Relaxed crystal structures

Pb4Cu(SO4)2(OH)6 (P-1), relaxed in r2SCAN+rVV10:
{"group": "P-1", "cell": {"a": 5.727, "b": 7.915, "c": 7.961, "alpha": 112.29, "beta": 97.4, "gamma": 99.96}, "sites": [["Pb", "2i", 0.3754, 0.2519, 0.4871], ["Pb", "2i", 0.4381, 0.7256, 0.9522], ["Cu", "1a", 0, 0, 0], ["H", "2i", 0.1566, 0.3462, 0.1989], ["H", "2i", 0.1717, 0.5877, 0.5479], ["H", "2i", 0.2187, 0.9214, 0.7477], ["S", "2i", 0.0588, 0.7385, 0.2764], ["O", "2i", 0.0859, 0.8126, 0.4827], ["O", "2i", 0.1666, 0.5744, 0.2124], ["O", "2i", 0.1905, 0.8863, 0.2266], ["O", "2i", 0.2027, 0.3134, 0.8096], ["O", "2i", 0.2108, 0.2325, 0.188], ["O", "2i", 0.2783, 0.9582, 0.8796], ["O", "2i", 0.3154, 0.5608, 0.6005]]}

K2Ba(OH)2S·6H2O (P4mm), relaxed in r2SCAN+rVV10:
{"group": "P4mm", "cell": {"a": 4.506, "c": 12.562}, "sites": [["S", "1b", 0.5, 0.5, 0], ["Ba", "1a", 0, 0, 0.0771], ["O", "2c", 0.5, 0, 0.2222], ["H", "4f", 0.1796, 0.5, 0.2686], ["O", "1b", 0.5, 0.5, 0.3309], ["H", "1b", 0.5, 0.5, 0.4076], ["K", "1a", 0, 0, 0.4016], ["O", "2c", 0.5, 0, 0.5254], ["H", "4f", 0.1775, 0.5, 0.5725], ["O", "1b", 0.5, 0.5, 0.6335], ["H", "1b", 0.5, 0.5, 0.7101], ["K", "1a", 0, 0, 0.7024], ["O", "2c", 0.5, 0, 0.8242], ["H", "4f", 0.1698, 0.5, 0.8744]]}

Na2Sr(OH)2S·6H2O (P4mm), relaxed in r2SCAN+rVV10:
{"group": "P4mm", "cell": {"a": 4.357, "c": 12.479}, "sites": [["S", "1b", 0.5, 0.5, 0], ["Sr", "1a", 0, 0, 0.0938], ["O", "2c", 0.5, 0, 0.2174], ["H", "4f", 0.1827, 0.5, 0.266], ["O", "1b", 0.5, 0.5, 0.3298], ["H", "1b", 0.5, 0.5, 0.4068], ["Na", "1a", 0, 0, 0.4395], ["O", "2c", 0.5, 0, 0.5186], ["H", "4f", 0.1801, 0.5, 0.5681], ["O", "1b", 0.5, 0.5, 0.6323], ["H", "1b", 0.5, 0.5, 0.7092], ["Na", "1a", 0, 0, 0.7443], ["O", "2c", 0.5, 0, 0.8207], ["H", "4f", 0.1737, 0.5, 0.8729]]}

Na2Ca(OH)2S·6H2O (P4mm), relaxed in r2SCAN+rVV10:
{"group": "P4mm", "cell": {"a": 4.284, "c": 12.551}, "sites": [["S", "1b", 0.5, 0.5, 0], ["Ca", "1a", 0, 0, 0.0925], ["O", "2c", 0.5, 0, 0.2038], ["H", "4f", 0.1839, 0.5, 0.2528], ["O", "1b", 0.5, 0.5, 0.32], ["H", "1b", 0.5, 0.5, 0.3965], ["Na", "1a", 0, 0, 0.4329], ["O", "2c", 0.5, 0, 0.5125], ["H", "4f", 0.1814, 0.5, 0.5624], ["O", "1b", 0.5, 0.5, 0.6292], ["H", "1b", 0.5, 0.5, 0.7057], ["Na", "1a", 0, 0, 0.742], ["O", "2c", 0.5, 0, 0.8196], ["H", "4f", 0.1756, 0.5, 0.8718]]}

Al3H9S2O15 (R3m), relaxed in r2SCAN+rVV10:
{"group": "R3m", "cell": {"a": 6.928, "c": 17.177}, "sites": [["O", "3a", 0, 0, 0.988], ["H", "9b", 0.0779, 0.9221, 0.9691], ["Al", "9b", 0.5, 0.5, 0.4841], ["S", "3a", 0, 0, 0.2931], ["S", "3a", 0, 0, 0.6804], ["O", "3a", 0, 0, 0.3779], ["O", "3a", 0, 0, 0.5954], ["O", "9b", 0.2168, 0.7832, 0.9297], ["O", "9b", 0.7832, 0.2168, 0.0431], ["O", "9b", 0.1282, 0.8718, 0.1296], ["O", "9b", 0.8741, 0.1259, 0.8451], ["H", "9b", 0.197, 0.803, 0.1001], ["H", "9b", 0.8018, 0.1982, 0.8705]]}

Na2Sr(OH)2S·6H2O (Pm), relaxed in r2SCAN+rVV10:
{"group": "Pm", "cell": {"a": 6.251, "b": 3.964, "c": 12.884, "beta": 129.93}, "sites": [["S", "1b", 0, 0.5, 0], ["O", "1b", 0.0616, 0.5, 0.3886], ["H", "1b", -0.0918, 0.5, 0.3896], ["O", "1b", -0.3272, 0.5, 0.5645], ["H", "1b", -0.1795, 0.5, 0.6612], ["O", "1a", -0.1697, 0, 0.2107], ["H", "2c", -0.0771, 0.199, 0.2738], ["O", "1a", -0.0648, 0, 0.535], ["H", "2c", -0.1501, 0.1941, 0.5448], ["O", "1a", -0.1146, 0, 0.7847], ["H", "2c", -0.07, 0.1877, 0.8469], ["O", "1b", 0.4569, 0.5, 0.3044], ["H", "1b", 0.2546, 0.5, 0.2312], ["H", "1b", 0.4995, 0.5, 0.392], ["O", "1b", 0.4223, 0.5, 0.7158], ["H", "1b", 0.2827, 0.5, 0.7263], ["H", "1b", 0.607, 0.5, 0.8113], ["O", "1b", 0.4531, 0.5, -0.024], ["H", "1b", 0.2987, 0.5, -0.0191], ["H", "1b", 0.6203, 0.5, 0.07], ["Na", "1a", 0.4082, 0, 0.18], ["Sr", "1a", 0.3757, 0, 0.5575], ["Na", "1a", 0.6724, 0, 0.9836]]}

Na2Sr(OH)2S·6H2O (Cm), relaxed in r2SCAN+rVV10:
{"group": "Cm", "cell": {"a": 10.822, "b": 6.208, "c": 12.78, "beta": 145.16}, "sites": [["S", "2a", 0, 0, 0], ["O", "2a", 0.0553, 0, 0.3468], ["H", "2a", 0.113, 0, 0.4568], ["O", "2a", 0.0923, 0, 0.6806], ["H", "2a", 0.1316, 0, 0.7808], ["O", "4b", 0.3049, 0.2509, 0.4021], ["H", "4b", 0.216, 0.1605, 0.3884], ["H", "4b", 0.4114, 0.336, 0.519], ["O", "4b", 0.2849, 0.25, 0.6729], ["H", "4b", 0.2181, 0.1563, 0.6812], ["H", "4b", 0.3719, 0.3436, 0.7821], ["O", "4b", 0.3065, 0.2314, 0.0697], ["H", "4b", 0.1934, 0.1697, 0.0391], ["H", "4b", 0.3891, 0.3376, 0.1689], ["Sr", "2a", 0.472, 0, 0.3838], ["Na", "2a", 0.6073, 0, 0.8354], ["Na", "2a", 0.5417, 0, 0.1352]]}
